Relaxed structures: Pm-3m RuAl(110) on R3c BiAlO3(11-20)

3 cells of RuAl(110) on 1 of BiAlO3(11-20), with [1-11] along [1-10-1]; the film is strained by +4.8% and +3.7% in the plane and −3.0% along its normal. The learned potential PET-MAD placed the film on the substrate, for up to three pairs of terminations. DFT then relaxed up to 6 Å on each side of the interface, with the rest of the substrate held and the rest of the film rigid, and the same atoms of each slab alone.

The interface (32 Al, 14 Bi, 42 O and 18 Ru atoms), relaxed in r2SCAN+rVV10:
106
Lattice="5.3878 0 0 0.0728 7.5934 0 0 0 44.8" pbc="T T F"
O 4.176 2.322 7.269
O 4.414 5.783 7.433
Bi 5.238 3.905 8.166
Bi 5.234 0.099 8.344
O 3.051 0.223 8.332
Al 3.12 2.039 8.731
Al 3.126 5.962 8.771
O 3.176 4.07 8.877
O 4.565 1.868 9.81
O 1.669 6.189 9.789
O 1.837 2.037 9.986
O 4.433 6.305 9.996
O 0.485 4.061 10.997
Al 0.309 2.127 11.206
Al 0.368 5.93 11.211
Bi 2.72 0.138 11.3
Bi 2.724 3.9 11.296
O 0.496 0.266 11.544
O 1.932 5.84 12.418
O 4.388 2.368 12.53
O 1.702 2.361 12.616
O 4.619 5.865 12.726
O 3.153 0.262 13.7
Bi 0.063 0.044 13.914
Al 3.023 2.116 13.914
Bi 0.099 3.841 13.914
Al 3.06 5.913 13.914
O 3.189 4.058 14.128
O 4.582 2.068 15.103
O 1.712 6.168 15.187
O 4.406 6.168 15.317
O 1.888 2.068 15.401
O 0.495 4.058 16.376
Bi 2.757 0.044 16.59
Al 0.329 2.116 16.59
Bi 2.793 3.841 16.59
Al 0.366 5.913 16.59
O 0.459 0.262 16.804
O 1.925 5.865 17.779
O 4.37 2.372 17.863
O 1.676 2.372 17.992
O 4.619 5.865 18.077
O 3.153 0.262 19.052
Bi 0.063 0.044 19.265
Al 3.023 2.116 19.265
Bi 0.099 3.841 19.265
Al 3.06 5.913 19.265
O 3.189 4.058 19.48
O 4.59 2.033 20.45
O 1.8 6.101 20.643
O 4.47 6.171 20.617
O 1.902 2.056 20.766
O 0.447 4.049 21.644
Bi 2.713 0.218 21.844
Bi 2.707 3.968 21.886
Al 0.267 2.123 22.014
Al 0.316 5.954 21.978
O 0.519 0.257 22.108
O 4.327 2.332 23.255
O 1.696 5.59 23.336
O 1.626 2.529 23.365
O 4.465 5.724 23.354
O 2.641 0.257 24.189
Al 3.02 2.128 24.447
Al 3.075 5.971 24.432
Bi 0.142 4.164 24.66
O 3.199 4.03 25.053
Bi 0.515 0.243 25.156
O 3.557 6.421 26.07
O 3.46 1.758 26.194
Ru 3.471 3.623 27.269
Ru 5.316 6.135 27.272
Ru 1.621 1.369 27.354
Al 2.494 6.298 27.466
Al 4.438 1.16 27.581
Al 0.774 3.746 27.583
Ru 1.729 5.024 29.45
Al 4.372 4.956 29.418
Al 0.822 7.516 29.397
Ru 3.506 7.519 29.444
Al 2.605 2.51 29.497
Ru 5.253 2.46 29.489
Ru 1.666 1.197 31.486
Al 4.358 1.195 31.506
Al 0.797 3.745 31.497
Ru 3.488 3.747 31.523
Al 2.595 6.264 31.509
Ru 5.289 6.263 31.47
Al 2.57 2.471 33.531
Ru 5.264 2.47 33.55
Ru 1.696 5.002 33.55
Al 4.39 5.002 33.531
Al 0.823 7.533 33.531
Ru 3.517 7.533 33.55
Ru 1.661 1.206 35.551
Al 4.354 1.206 35.588
Al 0.786 3.737 35.588
Ru 3.482 3.737 35.551
Al 2.607 6.268 35.588
Ru 5.302 6.268 35.551
Al 2.57 2.474 37.551
Ru 5.266 2.474 37.57
Ru 1.699 5.005 37.57
Al 4.391 5.005 37.551
Al 0.823 7.536 37.551
Ru 3.519 7.536 37.57

The strained slab of Pm-3m RuAl(110) alone (18 Al and 18 Ru atoms), relaxed in r2SCAN+rVV10:
36
Lattice="5.3878 0 0 0.0728 7.5934 0 0 0 24" pbc="T T F"
Ru 1.696 1.219 6.909
Ru 3.516 3.75 6.909
Ru 5.337 6.281 6.909
Al 4.39 1.219 6.952
Al 0.822 3.75 6.952
Al 2.642 6.282 6.952
Al 2.606 2.485 8.917
Al 4.426 5.016 8.917
Al 0.859 7.547 8.917
Ru 5.3 2.484 8.96
Ru 1.732 5.016 8.96
Ru 3.553 7.547 8.96
Ru 1.696 1.219 10.969
Al 4.389 1.219 10.982
Al 0.822 3.75 10.982
Ru 3.516 3.75 10.969
Al 2.642 6.281 10.982
Ru 5.336 6.281 10.969
Al 2.606 2.484 13.005
Ru 5.299 2.484 13.024
Ru 1.732 5.015 13.024
Al 4.426 5.015 13.005
Al 0.858 7.547 13.005
Ru 3.552 7.546 13.024
Ru 1.697 1.219 15.025
Ru 3.517 3.75 15.025
Ru 5.337 6.281 15.025
Al 4.389 1.219 15.062
Al 0.822 3.75 15.062
Al 2.642 6.281 15.062
Al 2.606 2.487 17.026
Ru 5.302 2.487 17.044
Ru 1.734 5.018 17.044
Al 4.426 5.018 17.026
Al 0.858 7.55 17.026
Ru 3.555 7.549 17.044

The interface (32 Al, 14 Bi, 42 O and 18 Ru atoms), relaxed in r2SCAN+rVV10:
106
Lattice="5.3878 0 0 0.0728 7.5934 0 0 0 44.8" pbc="T T F"
O 2.088 2.393 7.253
O 1.519 5.845 7.434
Bi 0.89 3.89 8.043
O 3.318 0.109 8.108
Bi 0.171 0.002 8.491
Al 3.016 1.836 8.639
Al 2.897 6.042 8.689
O 2.832 4.226 8.954
O 4.528 1.928 9.633
O 4.516 6.167 9.756
O 1.822 1.906 10.007
O 1.698 6.447 9.962
O 0.555 4.067 10.95
Al 0.255 2.152 11.123
Al 0.34 5.932 11.207
Bi 2.764 3.925 11.255
Bi 2.682 0.223 11.392
O 0.401 0.295 11.558
O 1.914 5.855 12.446
O 4.4 2.397 12.499
O 1.726 2.326 12.598
O 4.619 5.865 12.725
O 3.153 0.262 13.7
Bi 0.063 0.044 13.914
Al 3.023 2.116 13.914
Bi 0.099 3.841 13.914
Al 3.06 5.913 13.914
O 3.189 4.058 14.128
O 4.582 2.068 15.102
O 1.712 6.168 15.187
O 4.406 6.168 15.316
O 1.888 2.068 15.401
O 0.495 4.058 16.375
Bi 2.757 0.044 16.589
Al 0.329 2.116 16.589
Bi 2.793 3.841 16.589
Al 0.366 5.913 16.589
O 0.459 0.262 16.803
O 1.925 5.865 17.778
O 4.37 2.372 17.862
O 1.676 2.372 17.992
O 4.619 5.865 18.076
O 3.153 0.262 19.051
Bi 0.063 0.044 19.265
Al 3.023 2.116 19.265
Bi 0.099 3.841 19.265
Al 3.06 5.913 19.265
O 3.189 4.058 19.479
O 4.566 2.066 20.471
O 1.747 6.12 20.564
O 1.881 2.067 20.734
O 4.42 6.163 20.659
O 0.504 4.063 21.666
Bi 2.739 3.969 21.849
Bi 2.698 0.127 21.864
Al 0.31 2.113 21.971
Al 0.321 5.954 22.004
O 0.473 0.261 22.093
O 1.853 5.791 23.187
O 1.675 2.431 23.308
O 4.42 2.458 23.32
O 4.556 5.636 23.414
O 3.292 0.243 24.222
Al 2.993 2.104 24.438
Al 3.097 5.951 24.463
Bi 0.109 3.948 24.63
O 3.268 4.051 25.04
Bi 0.071 0.232 25.192
O 2.48 1.78 26.096
O 2.57 6.254 26.192
Ru 0.724 1.864 27.323
Ru 2.654 4.406 27.338
Ru 4.428 6.659 27.37
Al 3.552 1.727 27.495
Al 5.329 4.28 27.637
Al 1.62 6.85 27.595
Al 5.243 0.495 29.427
Ru 2.559 0.493 29.469
Ru 4.355 2.982 29.487
Al 1.719 3.062 29.454
Al 3.474 5.498 29.522
Ru 0.827 5.563 29.523
Ru 0.79 1.749 31.5
Al 3.48 1.751 31.538
Al 5.278 4.271 31.529
Al 1.719 6.82 31.54
Ru 4.409 6.819 31.512
Ru 2.587 4.272 31.555
Ru 2.561 0.482 33.581
Al 5.255 0.482 33.561
Al 1.687 3.013 33.561
Ru 4.381 3.013 33.581
Ru 0.813 5.544 33.581
Al 3.507 5.544 33.561
Ru 0.778 1.748 35.582
Al 3.471 1.748 35.619
Ru 2.599 4.279 35.582
Al 5.291 4.279 35.619
Al 1.724 6.81 35.619
Ru 4.419 6.81 35.582
Ru 2.563 0.485 37.601
Al 5.255 0.485 37.582
Al 1.687 3.016 37.582
Ru 4.384 3.016 37.601
Ru 0.816 5.547 37.601
Al 3.508 5.547 37.582

The interface (32 Al, 14 Bi, 42 O and 18 Ru atoms), relaxed in r2SCAN+rVV10:
106
Lattice="5.3878 0 0 0.0728 7.5934 0 0 0 43.2" pbc="T T F"
O 4.513 5.861 6.537
O 1.227 2.212 6.692
Bi 5.332 0.047 7.438
O 3.182 0.384 7.409
Al 2.711 2.104 7.731
Bi 0.197 3.829 7.656
O 3.005 3.985 7.752
Al 3.206 5.832 7.777
O 4.566 2.132 8.771
O 1.723 6.189 8.817
O 4.385 6.183 9.135
O 1.884 2.035 9.318
O 0.515 4.073 10.084
Bi 2.764 0.033 10.331
Al 0.294 2.102 10.322
Al 0.363 5.932 10.333
Bi 2.787 3.825 10.402
O 0.445 0.254 10.58
O 1.926 5.852 11.511
O 4.35 2.374 11.6
O 1.647 2.416 11.798
O 4.619 5.865 11.837
O 3.153 0.262 12.812
Bi 0.063 0.044 13.026
Al 3.023 2.116 13.026
Bi 0.099 3.841 13.026
Al 3.06 5.913 13.026
O 3.189 4.058 13.24
O 4.582 2.068 14.214
O 1.712 6.168 14.299
O 4.406 6.168 14.428
O 1.888 2.068 14.513
O 0.495 4.058 15.487
Bi 2.757 0.044 15.701
Al 0.329 2.116 15.701
Bi 2.793 3.841 15.701
Al 0.366 5.913 15.701
O 0.459 0.262 15.915
O 1.925 5.865 16.89
O 4.37 2.372 16.974
O 1.676 2.372 17.104
O 4.619 5.865 17.188
O 3.153 0.262 18.163
Bi 0.063 0.044 18.377
Al 3.023 2.116 18.377
Bi 0.099 3.841 18.377
Al 3.06 5.913 18.377
O 3.189 4.058 18.591
O 4.563 2.064 19.607
O 1.731 6.124 19.652
O 4.424 6.158 19.766
O 1.879 2.066 19.854
O 0.503 4.052 20.793
Bi 2.706 0.134 20.973
Bi 2.746 3.962 20.967
Al 0.334 2.121 21.106
Al 0.332 5.962 21.088
O 0.499 0.271 21.221
O 1.859 5.727 22.223
O 4.522 2.432 22.532
O 1.762 2.486 22.46
O 4.558 5.706 22.525
O 3.034 0.232 23.319
Al 3.09 2.025 23.551
Al 3.039 5.984 23.558
Bi 0.124 4.092 23.721
O 3.325 4.181 24.199
Bi 0.397 0.239 24.356
O 1.872 6.18 24.964
O 3.363 1.896 25.337
Ru 3.434 3.8 26.365
Ru 1.539 1.493 26.512
Al 2.676 6.307 26.575
Ru 5.259 6.388 26.562
Al 4.365 1.25 26.693
Al 0.651 3.831 26.742
Ru 3.374 0.027 28.57
Al 0.744 0.067 28.567
Al 2.53 2.608 28.629
Ru 5.17 2.554 28.639
Ru 1.67 5.116 28.584
Al 4.309 5.056 28.579
Ru 1.604 1.313 30.64
Al 4.284 1.286 30.649
Al 0.724 3.848 30.641
Al 2.552 6.384 30.643
Ru 5.252 6.365 30.612
Ru 3.42 3.845 30.664
Al 0.687 0.048 32.674
Ru 3.381 0.048 32.694
Al 2.507 2.579 32.674
Ru 5.201 2.579 32.694
Ru 1.633 5.11 32.694
Al 4.327 5.11 32.674
Ru 1.598 1.314 34.695
Al 4.291 1.314 34.732
Al 0.723 3.845 34.732
Ru 3.418 3.845 34.695
Al 2.543 6.376 34.732
Ru 5.239 6.376 34.695
Al 0.687 0.051 36.695
Ru 3.383 0.051 36.714
Al 2.507 2.582 36.695
Ru 5.203 2.582 36.714
Ru 1.636 5.113 36.714
Al 4.327 5.113 36.695
